Relaxed point defects in AgBaTeF (P4/nmm)

Each is one defect in a periodic cell, named by the atoms that it adds and removes. Nearby atoms may have rearranged, and its site needn't be the most stable one. Unless it was free, the lattice is the bulk crystal's, which may come from another functional.

F in place of one Ba atom (Ag12Ba11F13Te12, charge -2, atomic moments summing to 0.7 μB), relaxed in r2SCAN+rVV10:
48
Lattice="-4.5293 9.0586 0 -4.5293 0 -9.5411 -9.0586 -9.0586 0" pbc="T T T"
Ag -10.157 -3.458 -9.493
Ag -12.44 -1.145 -9.536
Ag -14.687 1.286 -9.487
Ag -12.364 -5.595 -9.429
Ag -14.592 -3.366 -9.447
Ag -12.49 3.437 -9.413
Ag -7.823 3.412 -9.445
Te -5.506 -1.181 -8.567
Te -10.139 -1.092 -7.797
Te -14.627 -1.025 -7.695
Te -10.123 3.36 -7.691
Te -5.57 3.422 -7.678
Te -10.164 -5.624 -7.615
Ba -12.406 -3.323 -6.207
Ba -7.792 -3.221 -6.162
Ba -7.741 1.029 -6.198
Ba -12.394 1.169 -6.168
Ba -7.932 5.819 -6.247
F -6.095 -1.13 -6.033
F -7.89 3.451 -4.873
F -10.113 -3.275 -4.793
F -10.102 1.123 -4.8
F -12.357 3.497 -4.817
F -5.643 5.767 -4.828
F -12.39 -1.107 -4.742
F -10.107 5.606 -4.746
F -12.417 -5.32 -4.641
F -8.093 -1.09 -4.573
F -14.405 1.155 -4.607
F -5.847 1.243 -4.563
F -7.844 7.756 -4.611
Ba -10.157 -5.614 -3.516
Ba -5.61 -1.055 -3.474
Ba -5.618 3.476 -3.487
Ba -10.1 3.393 -3.421
Ba -5.644 7.999 -3.363
Ba -10.201 -1.085 -3.266
Te -7.867 -3.397 -1.77
Te -12.366 1.283 -1.79
Te -3.378 1.26 -1.831
Te -7.947 5.628 -1.791
Te -12.373 -3.377 -1.701
Te -7.894 1.199 -1.693
Ag -3.565 -1.067 -0.151
Ag -5.671 5.264 -0.174
Ag -12.001 -1.012 -0.138
Ag -1.092 1.448 -0.125
Ag -5.593 1.194 -0.044

Te in place of one F atom (Ag12Ba12F11Te13, charge -1), loosely relaxed in r2SCAN+rVV10:
48
Lattice="-4.5293 9.0586 0 -4.5293 0 -9.5411 -9.0586 -9.0586 0" pbc="T T T"
Ag -12.338 -5.557 -9.531
Ag -10.116 -3.497 -9.511
Ag -16.878 -1.087 -9.468
Ag -12.461 -1.053 -9.474
Ag -14.714 1.15 -9.499
Ag -12.498 3.408 -9.515
Te -5.705 3.498 -7.96
Te -5.743 -1.213 -7.89
Te -10.151 -1.208 -7.777
Te -10.191 3.428 -7.784
Te -10.163 -5.644 -7.731
Te -14.677 -1.106 -7.687
Ba -3.729 1.155 -6.512
Ba -12.171 1.116 -6.35
Ba -7.928 1.134 -6.273
Ba -12.443 -3.412 -6.157
Ba -7.928 5.672 -6.21
Ba -7.934 -3.42 -6.124
F -3.549 -1.215 -4.875
F -12.641 -5.571 -4.812
F -7.935 -1.098 -4.79
F -10.085 1.121 -4.759
F -5.757 1.147 -4.837
F -7.918 3.367 -4.816
F -5.692 5.597 -4.78
F -10.181 5.65 -4.787
Te -10.261 -7.871 -4.744
F -10.169 -3.349 -4.698
F -12.327 -1.248 -4.711
F -12.317 3.474 -4.742
Ba -5.646 -1.109 -3.424
Ba -10.177 3.373 -3.361
Ba -5.662 3.356 -3.361
Ba -10.175 -1.095 -3.304
Ba -5.602 7.638 -3.141
Ba -10.137 -5.362 -3.003
Te -7.99 5.605 -1.859
Te -7.794 -3.281 -1.766
Te -3.432 1.071 -1.819
Te -7.9 1.149 -1.728
Te -12.429 1.157 -1.67
Te -12.457 -3.423 -1.588
Ag -3.482 -1.191 -0.078
Ag -1.217 1.112 -0.072
Ag -5.827 5.561 -0.06
Ag -10.048 -3.136 -0.034
Ag -5.583 1.068 -0.016
Ag -3.496 3.214 -0.017

Te in place of one Ag atom (Ag11Ba12F12Te13, charge +3), relaxed in r2SCAN+rVV10:
48
Lattice="-4.5293 9.0586 0 -4.5293 0 -9.5411 -9.0586 -9.0586 0" pbc="T T T"
Ag -12.56 -5.561 -9.532
Ag -17.07 -1.245 -9.525
Ag -12.368 -1.242 -9.518
Ag -7.913 -1.136 -9.525
Ag -10.073 1.112 -9.509
Ag -5.78 1.158 -9.521
Ag -7.939 3.407 -9.53
Ag -12.366 3.475 -9.522
Ag -10.182 5.661 -9.54
Te -10.202 -5.588 -7.803
Te -14.723 -1.195 -7.792
Te -10.194 -1.145 -7.753
Te -5.653 -1.106 -7.776
Te -10.196 3.375 -7.771
Te -5.66 3.409 -7.763
Ba -12.467 -3.381 -6.154
Ba -7.882 -3.371 -6.183
Ba -7.922 1.129 -6.166
Ba -7.961 5.62 -6.193
Ba -12.419 1.141 -6.113
Ba -3.446 1.129 -6.073
F -7.942 -5.66 -4.766
F -12.433 -5.634 -4.797
F -10.185 -3.444 -4.839
F -12.489 -1.123 -4.762
F -14.703 1.135 -4.759
F -7.917 3.381 -4.752
F -10.186 5.661 -4.789
F -5.674 5.699 -4.829
F -7.908 7.889 -4.803
F -7.897 -1.132 -4.748
F -10.185 1.126 -4.714
F -5.698 1.142 -4.698
Ba -10.187 -1.199 -3.46
Ba -10.214 -5.635 -3.371
Ba -5.615 -1.175 -3.388
Ba -10.183 3.436 -3.43
Ba -5.636 3.457 -3.397
Ba -5.699 7.891 -3.358
Te -12.453 -3.385 -1.783
Te -7.924 -3.398 -1.785
Te -3.402 1.137 -1.782
Te -7.918 5.643 -1.761
Te -12.519 1.131 -1.742
Te -7.84 1.115 -1.747
Ag -10.22 -3.465 -0.06
Ag -5.632 -3.306 -0.058
Te -10.176 1.137 -0.024

Te in place of one Ag atom (Ag11Ba12F12Te13, charge +1), relaxed in r2SCAN+rVV10:
48
Lattice="-4.5293 9.0586 0 -4.5293 0 -9.5411 -9.0586 -9.0586 0" pbc="T T T"
Ag -7.942 -1.092 -9.521
Ag -10.013 1.15 -9.494
Ag -7.968 3.384 -9.533
Ag -10.155 5.671 -9.538
Te -14.04 1.138 -8.986
Te -10.299 -5.393 -7.868
Te -14.844 -1.377 -7.826
Te -5.714 -1.151 -7.754
Te -10.243 3.39 -7.754
Te -5.715 3.405 -7.75
Te -10.244 -1.122 -7.748
Ba -12.497 -7.933 -6.252
Ba -7.944 1.129 -6.174
Ba -12.498 -3.38 -6.106
Ba -7.944 -3.367 -6.119
Ba -8.005 5.603 -6.134
Ba -12.413 1.151 -6.003
F -10.256 -7.921 -4.884
F -12.45 -5.697 -4.832
F -10.222 -3.397 -4.758
F -5.662 1.139 -4.804
F -5.707 5.668 -4.784
F -7.925 7.935 -4.838
F -7.917 -5.623 -4.732
F -5.69 -3.428 -4.729
F -12.455 -1.147 -4.739
F -7.931 -1.104 -4.731
F -10.139 1.13 -4.707
F -7.949 3.361 -4.725
Ba -10.212 -5.693 -3.382
Ba -5.623 -1.135 -3.419
Ba -5.633 3.403 -3.411
Ba -5.681 7.956 -3.384
Ba -10.199 -1.143 -3.317
Ba -10.189 3.38 -3.29
Te -12.486 -3.424 -1.81
Te -7.927 -3.409 -1.828
Te -12.498 1.119 -1.811
Te -7.77 1.125 -1.818
Te -3.39 1.129 -1.802
Te -7.884 5.699 -1.822
Ag -10.21 -3.594 -0.156
Ag -5.601 -3.155 -0.17
Ag -8.109 -5.713 -0.086
Ag -12.637 -1.138 -0.089
Ag -7.817 3.557 -0.055
Ag -7.896 -1.308 -0.017
Ag -1.148 1.123 -0.01

Te in place of one Ba atom (Ag12Ba11F12Te13, charge +2), relaxed in r2SCAN+rVV10:
48
Lattice="-4.5293 9.0586 0 -4.5293 0 -9.5411 -9.0586 -9.0586 0" pbc="T T T"
Ag -14.538 -3.229 -9.525
Ag -12.419 -1.1 -9.471
Ag -8.016 3.209 -9.527
Ag -10.089 5.737 -9.525
Ag -10.337 -3.547 -9.4
Ag -7.779 -0.987 -9.413
Ag -12.686 3.255 -9.442
Te -10.141 -1.185 -7.81
Te -5.509 3.263 -7.803
Te -10.257 3.416 -7.825
Te -10.507 -5.93 -7.702
Te -14.73 -1.106 -7.7
Te -5.432 -0.862 -7.692
Te -12.81 -7.75 -6.636
Ba -7.924 -3.412 -6.17
Ba -7.911 5.653 -6.192
Ba -12.488 -3.385 -6.121
Ba -12.457 1.096 -6.117
Ba -7.997 1.178 -6.106
F -10.174 -3.412 -4.814
F -7.945 -1.159 -4.82
F -12.447 3.413 -4.799
F -5.688 5.635 -4.756
F -10.199 5.654 -4.829
F -12.434 -1.18 -4.71
F -14.553 1.079 -4.662
F -10.208 1.14 -4.723
F -7.941 3.462 -4.747
F -7.921 7.668 -4.651
F -12.518 -5.438 -4.606
F -5.993 1.191 -4.554
Ba -10.232 -5.722 -3.47
Ba -5.632 -1.111 -3.46
Ba -10.179 -1.16 -3.386
Ba -10.183 3.432 -3.379
Ba -5.696 7.903 -3.409
Ba -5.682 3.425 -3.32
Te -7.876 -3.325 -1.814
Te -12.427 1.134 -1.77
Te -3.484 1.075 -1.817
Te -7.944 1.119 -1.735
Te -12.34 -3.482 -1.572
Te -7.953 5.667 -1.426
Ag -7.914 -5.564 -0.254
Ag -1.197 1.109 -0.305
Ag -12.368 -1.122 -0.083
Ag -10.157 1.045 -0.07
Ag -5.701 1.077 -0.005

Te in place of one Ba atom (Ag12Ba11F12Te13, charge -2), loosely relaxed in r2SCAN+rVV10:
48
Lattice="-4.5293 9.0586 0 -4.5293 0 -9.5411 -9.0586 -9.0586 0" pbc="T T T"
Ag -10.016 -3.439 -9.523
Ag -7.939 -1.254 -9.532
Ag -12.46 3.43 -9.513
Ag -10.333 5.558 -9.459
Ag -14.707 1.091 -9.438
Ag -16.886 -0.972 -9.324
Ag -12.463 -1.02 -9.325
Te -14.819 -5.515 -8.614
Te -5.682 -1.258 -7.759
Te -10.099 -5.661 -7.718
Te -10.153 -1.185 -7.718
Te -10.216 3.266 -7.698
Te -14.731 -1.013 -7.496
Te -4.509 2.177 -6.605
Ba -7.811 1.1 -6.27
Ba -7.878 5.58 -6.338
Ba -12.43 -3.553 -6.204
Ba -7.906 -3.461 -6.176
Ba -12.441 1.124 -6.09
F -7.908 3.386 -4.863
F -10.146 5.549 -4.851
F -5.661 5.576 -4.873
F -12.377 -1.233 -4.775
F -7.936 -1.204 -4.829
F -10.102 1.104 -4.774
F -10.115 -3.423 -4.741
F -12.39 3.402 -4.687
F -7.919 7.588 -4.737
F -14.462 1.202 -4.53
F -6.242 1.024 -4.28
F -12.318 -5.155 -4.21
Ba -5.675 7.9 -3.557
Ba -5.603 -1.221 -3.479
Ba -10.135 -1.169 -3.398
Ba -5.624 3.341 -3.429
Ba -10.097 3.358 -3.388
Ba -10.11 -5.652 -3.187
Te -7.854 5.605 -1.854
Te -3.434 1.01 -1.839
Te -12.357 1.066 -1.782
Te -7.799 -3.299 -1.738
Te -7.971 1.102 -1.664
Te -12.445 -3.279 -1.557
Ag -1.129 0.668 -0.271
Ag -3.859 3.313 -0.25
Ag -7.5 -5.662 -0.197
Ag -10.078 -2.832 -0.067
Ag -5.665 1.004 -0.032

Te in place of one Ba atom (Ag12Ba11F12Te13, charge -4), loosely relaxed in r2SCAN+rVV10:
48
Lattice="-4.5293 9.0586 0 -4.5293 0 -9.5411 -9.0586 -9.0586 0" pbc="T T T"
Ag -12.412 -5.679 -9.51
Ag -14.706 -3.432 -9.5
Ag -12.586 -1.308 -9.536
Ag -7.793 -1.213 -9.531
Ag -5.549 1.105 -9.478
Ag -12.553 3.474 -9.491
Ag -10.298 5.758 -9.494
Ag -16.971 -0.986 -9.408
Ag -14.859 1.141 -9.425
Te -10.177 -1.17 -7.929
Te -10.174 3.376 -7.884
Te -10.205 -5.684 -7.677
Te -14.72 -1.114 -7.697
Te -5.64 -1.111 -7.672
Te -5.575 3.346 -7.739
Ba -12.35 1.118 -6.42
Ba -7.964 1.119 -6.402
Ba -7.927 5.597 -6.417
Ba -12.435 -3.361 -6.334
Ba -7.919 -3.4 -6.293
Te -3.467 1.169 -5.444
F -5.674 5.641 -4.966
F -10.095 -3.332 -4.85
F -12.323 -1.174 -4.887
F -8.015 -1.195 -4.872
F -10.168 1.108 -4.855
F -12.357 3.433 -4.895
F -8.007 3.452 -4.91
F -10.28 5.592 -4.866
F -13.845 1.129 -4.496
F -7.972 7.057 -4.45
F -12.432 -4.731 -4.289
F -6.655 1.155 -4.33
Ba -5.757 8.003 -3.697
Ba -10.247 -5.755 -3.624
Ba -5.604 -1.035 -3.619
Ba -5.594 3.338 -3.589
Ba -10.191 -1.147 -3.387
Ba -10.169 3.383 -3.445
Te -7.933 -3.452 -1.848
Te -12.415 1.162 -1.754
Te -7.916 5.588 -1.787
Te -12.527 -3.204 -1.627
Te -8.054 1.1 -1.584
Te -3.327 1.139 -1.591
Ag -5.667 -3.545 -0.06
Ag -5.673 1.146 -0.136
Ag -3.21 3.516 -0.024

Te in place of one Ba atom (Ag12Ba11F12Te13, charge +1, atomic moments summing to 0.7 μB), loosely relaxed in r2SCAN+rVV10:
48
Lattice="-4.5293 9.0586 0 -4.5293 0 -9.5411 -9.0586 -9.0586 0" pbc="T T T"
Ag -10.246 -3.472 -9.503
Ag -14.693 -3.347 -9.517
Ag -12.539 -1.089 -9.451
Ag -7.872 -1.085 -9.472
Ag -10.209 1.126 -9.504
Ag -12.565 3.317 -9.466
Ag -7.919 3.324 -9.48
Ag -10.153 5.743 -9.501
Te -10.212 -1.168 -7.776
Te -10.214 3.415 -7.784
Te -10.298 -5.75 -7.667
Te -14.815 -1.112 -7.657
Te -5.609 -1.059 -7.663
Te -5.595 3.357 -7.735
Te -12.487 -7.94 -7.382
Ba -12.459 -3.395 -6.11
Ba -7.945 -3.409 -6.141
Ba -12.437 1.131 -6.119
Ba -7.963 1.145 -6.137
Ba -7.957 5.622 -6.127
F -7.908 -5.639 -4.751
F -10.176 -3.396 -4.764
F -5.705 -3.417 -4.758
F -7.952 -1.16 -4.78
F -5.685 5.64 -4.774
F -12.446 -1.157 -4.741
F -10.191 1.151 -4.722
F -7.956 3.406 -4.736
F -12.475 -5.421 -4.595
F -14.499 1.102 -4.634
F -5.93 1.143 -4.613
F -7.939 7.664 -4.626
Ba -10.233 -5.718 -3.432
Ba -10.195 -1.144 -3.372
Ba -5.627 -1.104 -3.415
Ba -5.652 3.37 -3.378
Ba -5.718 7.924 -3.407
Ba -10.186 3.426 -3.328
Te -12.445 1.129 -1.804
Te -12.431 -3.427 -1.68
Te -7.94 -3.325 -1.747
Te -7.935 1.117 -1.718
Te -3.422 1.115 -1.723
Te -7.93 5.639 -1.606
Ag -7.91 -5.559 -0.119
Ag -12.471 -1.181 -0.068
Ag -10.167 1.095 -0.07
Ag -1.174 1.122 -0.11

Te in place of one Ba atom (Ag12Ba11F12Te13, charge -1, atomic moments summing to 0.6 μB), loosely relaxed in r2SCAN+rVV10:
48
Lattice="-4.5293 9.0586 0 -4.5293 0 -9.5411 -9.0586 -9.0586 0" pbc="T T T"
Ag -10.064 -3.455 -9.502
Ag -7.942 -1.25 -9.523
Ag -14.653 1.106 -9.492
Ag -12.466 3.363 -9.525
Ag -10.334 5.598 -9.463
Ag -12.482 -1.004 -9.366
Ag -16.903 -0.99 -9.349
Te -5.77 3.469 -8.357
Te -10.137 -5.688 -7.683
Te -10.187 -1.183 -7.733
Te -5.696 -1.202 -7.735
Te -10.253 3.296 -7.698
Te -14.741 -1.004 -7.532
Te -13.106 -7.056 -6.774
Ba -7.885 1.102 -6.281
Ba -7.918 5.636 -6.302
Ba -12.439 -3.47 -6.208
Ba -7.924 -3.429 -6.148
Ba -12.452 1.106 -6.051
F -7.885 3.384 -4.889
F -5.671 5.572 -4.88
F -7.947 -1.168 -4.807
F -10.108 1.094 -4.771
F -10.168 5.578 -4.824
F -7.881 -5.651 -4.693
F -10.132 -3.401 -4.738
F -12.393 -1.235 -4.734
F -7.915 7.632 -4.705
F -6.084 1.065 -4.518
F -14.509 1.175 -4.536
F -12.337 -5.119 -4.269
Ba -5.614 -1.177 -3.477
Ba -5.602 3.332 -3.47
Ba -5.683 7.884 -3.507
Ba -10.146 -1.172 -3.361
Ba -10.107 3.365 -3.406
Ba -10.138 -5.659 -3.217
Te -3.437 1.026 -1.822
Te -12.366 1.084 -1.764
Te -7.898 5.586 -1.812
Te -7.821 -3.324 -1.72
Te -7.931 1.103 -1.741
Te -12.431 -3.333 -1.506
Ag -1.138 0.688 -0.278
Ag -7.538 -5.669 -0.197
Ag -3.87 3.286 -0.221
Ag -10.07 -2.897 -0.033
Ag -5.688 1.005 -0.023

Te in place of one Ba atom (Ag12Ba11F12Te13, charge -3, atomic moments summing to 0.6 μB), relaxed in r2SCAN+rVV10:
48
Lattice="-4.5293 9.0586 0 -4.5293 0 -9.5411 -9.0586 -9.0586 0" pbc="T T T"
Ag -12.413 -5.698 -9.506
Ag -10.255 -3.621 -9.538
Ag -14.714 -3.388 -9.452
Ag -12.629 -1.236 -9.514
Ag -12.64 3.394 -9.453
Ag -10.241 5.857 -9.495
Ag -16.959 -1.022 -9.435
Ag -14.805 1.114 -9.446
Te -10.161 -1.158 -7.998
Te -10.17 3.381 -7.961
Te -5.608 3.333 -7.758
Te -5.625 -1.023 -7.675
Te -10.267 -5.741 -7.609
Te -14.75 -1.093 -7.645
Ba -7.92 -3.394 -6.355
Ba -12.329 1.122 -6.393
Ba -7.958 5.606 -6.393
Ba -12.433 -3.363 -6.342
Ba -7.997 1.134 -6.341
Te -3.442 1.144 -5.288
F -5.679 5.625 -4.982
F -10.089 -3.316 -4.889
F -12.309 -1.189 -4.891
F -8.015 -1.202 -4.883
F -12.334 3.456 -4.917
F -8.024 3.458 -4.884
F -10.292 5.595 -4.896
F -10.177 1.122 -4.826
F -13.85 1.123 -4.47
F -7.963 7.057 -4.391
F -12.438 -4.783 -4.318
F -6.557 1.149 -4.345
Ba -14.736 -1.125 -3.655
Ba -10.177 -5.692 -3.626
Ba -5.665 -1.119 -3.566
Ba -5.659 3.407 -3.543
Ba -10.186 -1.15 -3.381
Ba -10.183 3.404 -3.416
Te -3.335 1.145 -1.852
Te -7.949 -3.438 -1.795
Te -12.403 1.148 -1.742
Te -7.94 5.593 -1.674
Te -12.489 -3.259 -1.635
Te -8.025 1.102 -1.631
Ag -5.601 1.136 -0.201
Ag -1.096 1.127 -0.051
Ag -3.219 3.417 -0.074
Ag -3.218 -1.079 -0.049

Ag in place of one F atom (Ag13Ba12F11Te12, charge +2), loosely relaxed in r2SCAN+rVV10:
48
Lattice="-4.5293 9.0586 0 -4.5293 0 -9.5411 -9.0586 -9.0586 0" pbc="T T T"
Ag -10.162 -3.471 -9.535
Ag -12.478 -1.099 -9.537
Ag -5.376 1.177 -9.504
Ag -7.959 -1.53 -9.41
Ag -10.555 1.13 -9.399
Ag -7.934 3.687 -9.403
Te -5.622 -1.206 -7.856
Te -10.154 -5.713 -7.761
Te -10.214 -1.186 -7.752
Te -14.689 -1.083 -7.754
Te -5.617 3.502 -7.814
Te -10.201 3.421 -7.741
Ba -12.562 -7.928 -6.677
Ba -7.868 1.13 -6.255
Ba -12.431 -3.413 -6.158
Ba -7.915 -3.403 -6.17
Ba -12.349 1.12 -6.237
Ba -7.897 5.706 -6.159
F -12.304 -5.886 -4.821
F -7.986 -5.714 -4.774
F -10.178 -3.408 -4.764
F -5.637 -3.354 -4.788
F -12.523 -1.097 -4.761
F -7.874 -1.115 -4.811
F -3.273 -0.912 -4.804
F -10.137 1.132 -4.839
F -5.517 1.137 -4.824
F -7.87 3.39 -4.829
F -5.633 5.654 -4.753
Ag -3.263 1.184 -3.622
Ba -10.173 3.396 -3.462
Ba -10.158 -1.117 -3.438
Ba -5.677 -1.148 -3.362
Ba -5.685 3.407 -3.37
Ba -10.09 -5.485 -3.201
Ba -5.608 7.771 -3.209
Te -12.438 1.136 -1.877
Te -7.938 1.137 -1.86
Te -7.95 5.596 -1.861
Te -12.427 -3.383 -1.804
Te -7.87 -3.359 -1.756
Te -3.424 1.082 -1.079
Ag -10.154 1.14 -0.089
Ag -5.698 5.574 -0.076
Ag -7.833 -5.646 -0.042
Ag -10.147 -3.283 -0.041
Ag -12.36 -1.116 -0.041
Ag -7.937 3.386 -0.005

Ag in place of one F atom (Ag13Ba12F11Te12, charge -2), loosely relaxed in r2SCAN+rVV10:
48
Lattice="-4.5293 9.0586 0 -4.5293 0 -9.5411 -9.0586 -9.0586 0" pbc="T T T"
Ag -16.825 -0.798 -9.539
Ag -10.185 -3.651 -9.399
Ag -14.882 1.087 -9.399
Ag -12.606 3.377 -9.395
Ag -14.763 -3.054 -9.345
Ag -12.721 -0.994 -9.323
Te -10.192 -1.16 -7.86
Te -5.738 -1.202 -7.922
Te -5.697 3.427 -7.943
Te -10.207 3.354 -7.757
Te -10.141 -5.708 -7.469
Te -14.657 -1.148 -7.27
Ba -3.693 1.073 -6.5
Ba -7.916 1.104 -6.26
Ba -12.425 -3.438 -6.194
Ba -7.933 -3.306 -6.191
Ba -7.974 5.608 -6.223
Ba -12.251 1.108 -6.145
F -7.867 -5.428 -4.771
F -5.685 -3.372 -4.757
F -10.155 -3.167 -4.751
F -5.756 1.097 -4.781
F -7.938 3.34 -4.772
F -5.721 5.426 -4.79
F -8.067 7.773 -4.751
Ag -10.36 -7.822 -4.687
F -12.329 -1.283 -4.694
F -7.938 -1.087 -4.704
F -10.031 1.128 -4.739
F -12.519 -5.501 -4.648
Ba -5.718 7.615 -3.39
Ba -5.704 -1.138 -3.304
Ba -5.677 3.309 -3.313
Ba -10.221 3.405 -3.348
Ba -10.239 -5.246 -3.234
Ba -10.207 -1.032 -3.164
Te -12.753 1.246 -2.473
Te -3.312 1.114 -1.914
Te -8.006 5.576 -1.766
Te -7.936 1.168 -1.615
Te -12.503 -3.311 -1.536
Te -7.91 -3.34 -1.533
Ag -0.87 1.103 -0.176
Ag -7.796 -6.02 -0.073
Ag -3.456 -1.103 -0.131
Ag -5.49 1.099 -0.067
Ag -3.47 3.259 -0.061
Ag -5.828 5.516 -0.007

Ag in place of one F atom (Ag13Ba12F11Te12, charge +1, atomic moments summing to 0.5 μB), loosely relaxed in r2SCAN+rVV10:
48
Lattice="-4.5293 9.0586 0 -4.5293 0 -9.5411 -9.0586 -9.0586 0" pbc="T T T"
Ag -14.553 -3.234 -9.491
Ag -7.958 -1.341 -9.531
Ag -12.543 -0.98 -9.471
Ag -12.512 3.339 -9.492
Ag -8.047 3.321 -9.473
Ag -10.277 5.523 -9.527
Ag -10.074 -3.468 -9.443
Ag -10.467 1.168 -9.448
Te -5.682 -1.171 -7.865
Te -5.677 3.441 -7.883
Te -10.21 -1.109 -7.791
Te -10.205 -5.735 -7.725
Te -14.75 -1.032 -7.709
Te -10.246 3.365 -7.693
Ba -12.659 -7.917 -6.46
Ba -12.437 -3.416 -6.256
Ba -7.925 -3.358 -6.224
Ba -7.93 1.123 -6.216
Ba -7.921 5.66 -6.227
Ba -12.478 1.122 -6.052
F -5.627 5.529 -4.852
F -12.384 -5.628 -4.755
F -10.181 -3.272 -4.831
F -7.915 -1.126 -4.781
F -10.177 1.132 -4.776
F -5.66 1.115 -4.825
F -7.886 3.387 -4.811
F -10.187 5.681 -4.822
F -7.876 7.893 -4.783
F -7.961 -5.578 -4.746
F -12.477 -1.216 -4.733
Ag -11.026 -7.904 -3.88
Ba -10.175 -1.095 -3.359
Ba -5.626 -1.139 -3.417
Ba -5.607 3.332 -3.396
Ba -10.178 3.419 -3.435
Ba -10.072 -5.222 -3.18
Ba -5.574 7.501 -3.219
Te -12.546 1.165 -1.91
Te -7.959 1.155 -1.838
Te -7.942 5.543 -1.796
Te -7.786 -3.287 -1.67
Te -12.405 -3.4 -1.562
Te -3.5 1.053 -1.612
Ag -10.259 1.164 -0.115
Ag -7.861 -5.668 -0.042
Ag -12.405 -0.975 -0.005
Ag -1.115 1.14 -0.036

Ag in place of one F atom (Ag13Ba12F11Te12, charge -1, atomic moments summing to 0.5 μB), loosely relaxed in r2SCAN+rVV10:
48
Lattice="-4.5293 9.0586 0 -4.5293 0 -9.5411 -9.0586 -9.0586 0" pbc="T T T"
Ag -12.359 -5.862 -9.535
Ag -16.884 -0.882 -9.489
Ag -14.889 1.106 -9.501
Ag -10.198 -3.632 -9.432
Ag -14.733 -3.133 -9.418
Ag -12.64 -1.035 -9.406
Ag -12.566 3.375 -9.42
Te -10.167 -1.189 -7.883
Te -5.729 -1.185 -7.87
Te -5.704 3.447 -7.884
Te -10.179 3.39 -7.782
Te -10.176 -5.726 -7.555
Te -14.686 -1.118 -7.445
Ba -3.673 1.117 -6.374
Ba -12.455 -3.412 -6.177
Ba -7.94 -3.37 -6.182
Ba -12.223 1.092 -6.246
Ba -7.923 1.113 -6.233
Ba -7.964 5.648 -6.197
F -7.888 -5.528 -4.759
F -5.688 -3.382 -4.76
F -10.177 -3.254 -4.761
F -5.766 1.112 -4.752
F -7.943 3.366 -4.777
F -5.711 5.523 -4.777
Ag -10.231 -7.868 -4.722
F -12.526 -5.562 -4.7
F -12.371 -1.226 -4.723
F -3.501 -1.227 -4.735
F -7.94 -1.116 -4.738
F -10.086 1.125 -4.746
Ba -10.225 3.4 -3.359
Ba -5.704 -1.144 -3.315
Ba -5.686 3.35 -3.326
Ba -5.711 7.655 -3.291
Ba -10.221 -5.33 -3.214
Ba -10.201 -1.081 -3.247
Te -12.647 1.191 -2.117
Te -3.347 1.121 -1.901
Te -7.95 1.16 -1.662
Te -8.006 5.591 -1.735
Te -12.495 -3.342 -1.574
Te -7.905 -3.349 -1.604
Ag -3.411 -1.082 -0.107
Ag -5.544 1.11 -0.064
Ag -1.058 1.139 -0.071
Ag -3.45 3.273 -0.052
Ag -5.795 5.573 -0.006

Ag in place of one Te atom (Ag13Ba12F12Te11, charge -1), relaxed in r2SCAN+rVV10:
48
Lattice="-4.5293 9.0586 0 -4.5293 0 -9.5411 -9.0586 -9.0586 0" pbc="T T T"
Ag -16.948 -1.115 -9.491
Ag -12.501 -1.127 -9.524
Ag -14.743 1.112 -9.472
Ag -12.476 3.401 -9.481
Ag -10.199 5.654 -9.507
Te -10.079 -1.061 -8.035
Te -5.77 3.319 -8.025
Te -10.222 -5.662 -7.74
Te -14.708 -1.147 -7.712
Te -5.572 -1.204 -7.632
Te -10.276 3.461 -7.601
Ba -7.913 1.118 -6.274
Ba -12.486 -7.908 -6.201
Ba -12.444 -3.425 -6.208
Ba -12.456 1.127 -6.175
Ba -7.96 -3.349 -6.081
Ba -7.905 5.642 -6.08
F -10.232 -7.908 -4.752
F -10.24 -3.434 -4.75
F -12.395 -1.15 -4.83
F -10.179 1.1 -4.838
F -5.65 1.143 -4.757
F -7.923 3.332 -4.792
F -5.607 5.641 -4.795
F -12.473 -5.691 -4.74
F -8.021 -5.686 -4.717
F -5.662 -3.318 -4.679
F -7.881 -1.073 -4.737
F -3.381 -1.071 -4.689
Ba -10.168 -1.139 -3.382
Ba -10.209 3.391 -3.432
Ba -5.631 7.937 -3.363
Ba -5.674 3.378 -3.33
Ba -10.262 -5.733 -3.21
Ba -5.61 -1.044 -3.213
Te -7.931 -3.4 -1.789
Te -12.455 -3.319 -1.781
Te -12.35 1.127 -1.808
Te -8.034 1.136 -1.762
Te -7.916 5.583 -1.808
Ag -3.398 1.139 -1.557
Ag -3.042 -1.172 -0.196
Ag -1.083 0.801 -0.242
Ag -5.705 1.479 -0.23
Ag -3.743 3.44 -0.172
Ag -7.899 -5.684 -0.001
Ag -5.664 -3.477 -0.038
Ag -10.183 -3.323 -0.02

Ag in place of one Te atom (Ag13Ba12F12Te11, charge -3), loosely relaxed in r2SCAN+rVV10:
48
Lattice="-4.5293 9.0586 0 -4.5293 0 -9.5411 -9.0586 -9.0586 0" pbc="T T T"
Ag -12.439 -5.678 -9.538
Ag -14.68 -3.364 -9.539
Ag -12.488 -1.151 -9.54
Ag -17.072 -1.14 -9.502
Ag -14.736 1.157 -9.459
Ag -12.436 3.454 -9.508
Ag -10.215 5.706 -9.485
Te -10.196 -1.198 -7.857
Te -14.739 -1.122 -7.756
Te -5.609 3.41 -7.796
Te -10.204 -5.656 -7.704
Te -10.293 3.481 -7.662
Te -5.589 -1.186 -7.611
Ba -7.965 1.128 -6.429
Ba -12.395 1.125 -6.267
Ba -12.46 -3.35 -6.184
Ba -7.911 5.595 -6.158
Ba -7.934 -3.379 -6.075
Ba -3.417 1.127 -5.941
F -14.555 1.122 -4.883
F -5.865 1.159 -4.899
F -12.429 -5.517 -4.811
F -12.399 -1.1 -4.768
F -7.963 -1.077 -4.768
F -10.176 1.104 -4.83
F -7.962 3.32 -4.792
F -5.635 5.68 -4.764
F -7.882 7.774 -4.795
F -10.217 -3.396 -4.725
F -5.655 -3.396 -4.677
F -12.474 3.349 -4.717
Ba -5.624 -1.003 -3.361
Ba -5.666 3.345 -3.365
Ba -10.178 3.361 -3.382
Ba -10.246 -5.789 -3.298
Ba -10.189 -1.126 -3.342
Ba -5.645 7.972 -3.335
Ag -3.396 1.124 -2.203
Te -7.93 -3.404 -1.812
Te -12.454 -3.451 -1.688
Te -12.341 1.112 -1.735
Te -8.023 1.154 -1.696
Te -7.921 5.715 -1.734
Ag -1.322 1.065 -0.328
Ag -5.445 1.22 -0.338
Ag -3.299 -0.775 -0.127
Ag -3.444 3.032 -0.124
Ag -5.688 -3.504 -0.04
